Relaxed structures: MgTiO3

In MgTiO3, one Ti atom in 8 was replaced by Ca, Ni or Pd. All runs used one cell of 40 atoms, in which the atoms and the lattice relaxed.

MgTiO3 (R3c), relaxed in r2SCANh:
{"group": "R3c", "cell": {"a": 5.055, "c": 13.692}, "sites": [["Mg", "6a", 0, 0, 0.4994], ["O", "18b", 0.0131, 0.3764, 0.059], ["Ti", "6a", 0, 0, 0.2853]]}

Ca substituting for Ti in MgTiO3 (R3c), 1 in 8, spin-polarized, relaxed in HSE06:
40
Lattice="0.0183 5.8686 4.6638 -5.137 2.9322 -4.6813 -5.1102 -2.9379 4.6481" pbc="T T T"
Mg -5.093 5.792 -2.31
O -4.495 1.421 -1.517
O -6.774 3.137 -1.542
O -4.099 4.212 -1.542
Ti -5.164 2.945 -0.712
Mg -5.105 0.074 -0.105
Mg -2.629 4.34 -0.069
Mg -7.639 4.418 -0.037
O -8.256 -0.084 0.784
O -6.012 1.699 0.782
O -0.907 1.726 0.83
O -3.582 2.774 0.806
O -5.738 4.351 0.758
O -5.996 7.247 0.832
O -3.269 0.001 0.893
O -8.597 2.802 0.87
O -3.416 5.998 0.86
Ti -7.614 1.492 1.635
Ti -5.096 5.886 1.603
Ti -2.633 1.497 1.686
Mg -5.111 2.979 2.271
Mg -2.609 7.289 2.384
O -6.688 5.71 3.036
O -6.754 0.154 3.059
O -1.876 2.865 3.103
O -4.126 1.383 3.174
O -6.938 2.831 3.192
O -9.324 4.47 3.209
O -4.25 4.584 3.177
O -4.351 -1.504 3.251
O -1.637 5.77 3.302
Ti -5.122 -0.011 3.881
Ti -7.663 4.406 3.887
Ti -2.591 4.325 3.984
O -5.92 0.982 5.417
O -3.194 3.201 5.382
O -6.347 4.599 5.413
Ca -5.134 2.905 6.301
Mg -2.507 4.398 6.917
Mg -5.101 2.91 9.219

Ca substituting for Ti in MgTiO3 (R3c), 1 in 8, spin-polarized, relaxed in PBEsol:
40
Lattice="-0.0086 5.8974 4.6421 -5.1285 2.9482 -4.632 -5.1221 -2.9346 4.6336" pbc="T T T"
Mg -5.085 5.847 -2.274
O -4.483 1.416 -1.5
O -6.776 3.174 -1.511
O -4.111 4.244 -1.505
Ti -5.143 2.938 -0.684
Mg -2.626 4.38 -0.052
Mg -5.119 0.045 -0.036
Mg -7.638 4.416 -0.012
O -8.4 -0.006 0.821
O -6.041 1.707 0.781
O -0.931 1.703 0.813
O -3.602 2.792 0.8
O -5.753 4.374 0.792
O -6.057 7.277 0.838
O -3.259 -0.008 0.885
O -8.648 2.854 0.874
O -3.453 6.03 0.884
Ti -7.679 1.476 1.626
Ti -5.133 5.906 1.638
Ti -2.622 1.512 1.672
Mg -2.535 -1.438 2.296
Mg -5.149 2.976 2.278
Mg -2.599 7.359 2.317
O -6.774 0.193 3.044
O -1.885 2.894 3.082
O -6.7 5.766 3.058
O -4.368 -1.475 3.228
O -4.134 1.412 3.172
O -6.978 2.869 3.189
O -4.257 4.593 3.182
O -9.341 4.517 3.262
O -1.648 5.815 3.275
Ti -5.139 0.025 3.896
Ti -7.634 4.436 3.958
Ti -2.576 4.371 3.956
O -5.943 1.038 5.409
O -3.155 3.206 5.394
O -6.322 4.535 5.387
Ca -5.136 2.93 6.27
Mg -5.115 2.96 9.198

Ca substituting for Ti in MgTiO3 (R3c), 1 in 8, spin-polarized, relaxed in r2SCAN:
40
Lattice="0.0152 5.8829 4.6665 -5.1369 2.9363 -4.6768 -5.1202 -2.9443 4.6533" pbc="T T T"
Mg -5.095 5.813 -2.317
O -4.486 1.42 -1.512
O -6.789 3.134 -1.532
O -4.104 4.235 -1.535
Ti -5.16 2.949 -0.708
Mg -5.114 0.067 -0.1
Mg -2.625 4.353 -0.065
Mg -7.646 4.421 -0.035
O -8.297 -0.076 0.796
O -6.014 1.694 0.791
O -0.902 1.696 0.832
O -3.583 2.787 0.809
O -5.754 4.355 0.772
O -6.006 7.272 0.84
O -3.283 -0.008 0.895
O -8.613 2.816 0.873
O -3.414 6.008 0.864
Ti -7.626 1.491 1.643
Ti -5.102 5.895 1.611
Ti -2.627 1.494 1.683
Mg -5.114 2.982 2.273
Mg -2.606 7.307 2.377
O -6.775 0.153 3.072
O -1.87 2.866 3.106
O -6.693 5.736 3.056
O -4.136 1.394 3.183
O -6.937 2.837 3.203
O -9.34 4.48 3.218
O -4.263 4.589 3.185
O -4.355 -1.509 3.251
O -1.639 5.789 3.302
Ti -5.128 -0.006 3.893
Ti -7.666 4.415 3.901
Ti -2.59 4.333 3.991
O -5.933 0.997 5.429
O -3.19 3.198 5.396
O -6.353 4.61 5.43
Ca -5.144 2.918 6.292
Mg -2.518 4.41 6.923
Mg -5.112 2.919 9.219

Ca substituting for Ti in MgTiO3 (R3c), 1 in 8, spin-polarized, relaxed in r2SCANh:
40
Lattice="0.0162 5.8671 4.6537 -5.1241 2.9282 -4.6649 -5.1048 -2.9359 4.6388" pbc="T T T"
Mg -5.081 5.792 -2.306
O -4.477 1.418 -1.511
O -6.769 3.128 -1.531
O -4.092 4.219 -1.534
Ti -5.149 2.942 -0.705
Mg -5.095 0.072 -0.102
Mg -2.624 4.341 -0.068
Mg -7.626 4.41 -0.036
O -8.259 -0.082 0.788
O -5.998 1.692 0.786
O -0.9 1.708 0.826
O -3.575 2.778 0.805
O -5.736 4.344 0.766
O -5.989 7.248 0.835
O -3.27 -0.006 0.89
O -8.591 2.806 0.868
O -3.403 5.995 0.86
Ti -7.606 1.485 1.636
Ti -5.088 5.88 1.607
Ti -2.619 1.493 1.679
Mg -5.101 2.973 2.268
Mg -2.601 7.287 2.377
O -6.674 5.718 3.045
O -6.751 0.153 3.06
O -1.866 2.859 3.097
O -4.34 -1.507 3.239
O -4.123 1.388 3.173
O -6.919 2.83 3.195
O -9.315 4.466 3.206
O -4.248 4.579 3.174
O -1.633 5.773 3.294
Ti -5.11 -0.013 3.879
Ti -7.652 4.404 3.888
Ti -2.582 4.323 3.98
O -5.921 0.991 5.413
O -3.184 3.191 5.378
O -6.332 4.603 5.415
Ca -5.129 2.907 6.279
Mg -2.508 4.398 6.902
Mg -5.098 2.912 9.197

Ni substituting for Ti in MgTiO3 (R3c), 1 in 8, relaxed in HSE06:
{"group": "R3", "cell": {"a": 10.083, "c": 13.591}, "sites": [["Mg", "3a", 0, 0, 0.4999], ["Mg", "3a", 0, 0, 0.999], ["Mg", "9b", 0.0051, 0.503, 0.499], ["Mg", "9b", 0.1672, 0.3368, 0.3357], ["Ni", "3a", 0, 0, 0.7972], ["O", "9b", 0.0206, 0.1731, 0.2247], ["O", "9b", 0.0222, 0.8532, 0.7273], ["O", "9b", 0.0233, 0.6742, 0.2268], ["O", "9b", 0.0238, 0.3524, 0.7227], ["O", "9b", 0.15, 0.4774, 0.2241], ["O", "9b", 0.1505, 0.6748, 0.7249], ["O", "9b", 0.1574, 0.0183, 0.8878], ["O", "9b", 0.1603, 0.1458, 0.3924], ["Ti", "3a", 0, 0, 0.2846], ["Ti", "9b", 0.0006, 0.5008, 0.7855], ["Ti", "9b", 0.0037, 0.5027, 0.2863]]}

Ni substituting for Ti in MgTiO3 (R3c), 1 in 8, relaxed in PBEsol:
{"group": "R3", "cell": {"a": 10.108, "c": 13.583}, "sites": [["Mg", "3a", 0, 0, 0.5001], ["Mg", "3a", 0, 0, 0.9992], ["Mg", "9b", 0.0048, 0.5027, 0.4995], ["Mg", "9b", 0.1669, 0.3362, 0.3359], ["Ni", "3a", 0, 0, 0.7975], ["O", "9b", 0.0209, 0.1735, 0.2247], ["O", "9b", 0.0227, 0.852, 0.7267], ["O", "9b", 0.0232, 0.6745, 0.2265], ["O", "9b", 0.0241, 0.3528, 0.7222], ["O", "9b", 0.1504, 0.477, 0.2238], ["O", "9b", 0.1507, 0.6751, 0.7249], ["O", "9b", 0.1577, 0.0185, 0.8879], ["O", "9b", 0.1598, 0.1454, 0.3921], ["Ti", "3a", 0, 0, 0.2848], ["Ti", "9b", 0.0004, 0.5011, 0.7857], ["Ti", "9b", 0.0049, 0.5036, 0.287]]}

Ni substituting for Ti in MgTiO3 (R3c), 1 in 8, relaxed in r2SCAN:
{"group": "R3", "cell": {"a": 10.104, "c": 13.632}, "sites": [["Mg", "3a", 0, 0, 0.4993], ["Mg", "3a", 0, 0, 0.9985], ["Mg", "9b", 0.0049, 0.5027, 0.4986], ["Mg", "9b", 0.167, 0.3364, 0.335], ["Ni", "3a", 0, 0, 0.7974], ["O", "9b", 0.0199, 0.1736, 0.225], ["O", "9b", 0.0217, 0.8514, 0.7272], ["O", "9b", 0.0223, 0.6745, 0.2269], ["O", "9b", 0.023, 0.3513, 0.7229], ["O", "9b", 0.1514, 0.4781, 0.2242], ["O", "9b", 0.1516, 0.6751, 0.7252], ["O", "9b", 0.1574, 0.0172, 0.8884], ["O", "9b", 0.1598, 0.1464, 0.3925], ["Ti", "3a", 0, 0, 0.2845], ["Ti", "9b", 0.0005, 0.5009, 0.7854], ["Ti", "9b", 0.0045, 0.5033, 0.2865]]}

Ni substituting for Ti in MgTiO3 (R3c), 1 in 8, relaxed in r2SCANh:
{"group": "R3", "cell": {"a": 10.074, "c": 13.584}, "sites": [["Mg", "3a", 0, 0, 0.4996], ["Mg", "3a", 0, 0, 0.9987], ["Mg", "9b", 0.005, 0.5028, 0.4987], ["Mg", "9b", 0.1671, 0.3366, 0.3352], ["Ni", "3a", 0, 0, 0.7972], ["O", "9b", 0.02, 0.1735, 0.2249], ["O", "9b", 0.0217, 0.8523, 0.7272], ["O", "9b", 0.0226, 0.6746, 0.2269], ["O", "9b", 0.0233, 0.3516, 0.7228], ["O", "9b", 0.151, 0.4779, 0.2242], ["O", "9b", 0.1514, 0.6751, 0.725], ["O", "9b", 0.1573, 0.0177, 0.888], ["O", "9b", 0.1599, 0.1463, 0.3925], ["Ti", "3a", 0, 0, 0.2847], ["Ti", "9b", 0.0005, 0.5009, 0.7856], ["Ti", "9b", 0.0041, 0.503, 0.2865]]}

Pd substituting for Ti in MgTiO3 (R3c), 1 in 8, relaxed in HSE06:
{"group": "R3", "cell": {"a": 10.13, "c": 13.672}, "sites": [["Mg", "3a", 0, 0, 0.0014], ["Mg", "3a", 0, 0, 0.4988], ["Mg", "9b", 0.0005, 0.4989, 0.0006], ["Mg", "9b", 0.0006, 0.501, 0.4989], ["O", "9b", 0.022, 0.173, 0.2249], ["O", "9b", 0.0221, 0.8438, 0.7244], ["O", "9b", 0.0227, 0.6735, 0.2253], ["O", "9b", 0.023, 0.3507, 0.724], ["O", "9b", 0.1507, 0.6724, 0.7253], ["O", "9b", 0.1511, 0.4784, 0.2247], ["O", "9b", 0.1603, 0.0141, 0.8917], ["O", "9b", 0.1603, 0.1441, 0.3916], ["Pd", "3a", 0, 0, 0.7986], ["Ti", "3a", 0, 0, 0.2846], ["Ti", "9b", 0.0005, 0.5002, 0.7846], ["Ti", "9b", 0.0075, 0.5064, 0.2871]]}

Pd substituting for Ti in MgTiO3 (R3c), 1 in 8, relaxed in PBEsol:
{"group": "R3", "cell": {"a": 10.153, "c": 13.674}, "sites": [["Mg", "3a", 0, 0, 0.0017], ["Mg", "3a", 0, 0, 0.499], ["Mg", "9b", 0.0002, 0.5007, 0.4992], ["Mg", "9b", 0.0007, 0.4989, 0.0007], ["O", "9b", 0.022, 0.8429, 0.7244], ["O", "9b", 0.0223, 0.1734, 0.2247], ["O", "9b", 0.0227, 0.6737, 0.2251], ["O", "9b", 0.0232, 0.3508, 0.7237], ["O", "9b", 0.1507, 0.6728, 0.7252], ["O", "9b", 0.1515, 0.4781, 0.2245], ["O", "9b", 0.1599, 0.1439, 0.3914], ["O", "9b", 0.1607, 0.0139, 0.8922], ["Pd", "3a", 0, 0, 0.7986], ["Ti", "3a", 0, 0, 0.2846], ["Ti", "9b", 0.0002, 0.5003, 0.7847], ["Ti", "9b", 0.0078, 0.5065, 0.2873]]}

Pd substituting for Ti in MgTiO3 (R3c), 1 in 8, relaxed in r2SCAN:
{"group": "R3", "cell": {"a": 10.152, "c": 13.722}, "sites": [["Mg", "3a", 0, 0, 0.0008], ["Mg", "3a", 0, 0, 0.4982], ["Mg", "9b", 0.0003, 0.5008, 0.4983], ["Mg", "9b", 0.0008, 0.4989, 0.9998], ["O", "9b", 0.0212, 0.1734, 0.2251], ["O", "9b", 0.0213, 0.8417, 0.7245], ["O", "9b", 0.0218, 0.6738, 0.2254], ["O", "9b", 0.0221, 0.3494, 0.7243], ["O", "9b", 0.1519, 0.6727, 0.7256], ["O", "9b", 0.1526, 0.4793, 0.225], ["O", "9b", 0.1599, 0.1449, 0.3918], ["O", "9b", 0.1606, 0.0128, 0.8925], ["Pd", "3a", 0, 0, 0.7984], ["Ti", "3a", 0, 0, 0.2844], ["Ti", "9b", 0.0003, 0.5002, 0.7844], ["Ti", "9b", 0.0077, 0.5066, 0.2869]]}

Pd substituting for Ti in MgTiO3 (R3c), 1 in 8, relaxed in r2SCANh:
{"group": "R3", "cell": {"a": 10.122, "c": 13.671}, "sites": [["Mg", "3a", 0, 0, 0.001], ["Mg", "3a", 0, 0, 0.4985], ["Mg", "9b", 0.0004, 0.5008, 0.4985], ["Mg", "9b", 0.0006, 0.4989, 0], ["O", "9b", 0.0214, 0.1733, 0.225], ["O", "9b", 0.0215, 0.8426, 0.7244], ["O", "9b", 0.0221, 0.6739, 0.2253], ["O", "9b", 0.0224, 0.3497, 0.7242], ["O", "9b", 0.1516, 0.6727, 0.7255], ["O", "9b", 0.1521, 0.479, 0.2249], ["O", "9b", 0.16, 0.1447, 0.3917], ["O", "9b", 0.1604, 0.0133, 0.8921], ["Pd", "3a", 0, 0, 0.7984], ["Ti", "3a", 0, 0, 0.2846], ["Ti", "9b", 0.0004, 0.5002, 0.7846], ["Ti", "9b", 0.0075, 0.5064, 0.287]]}
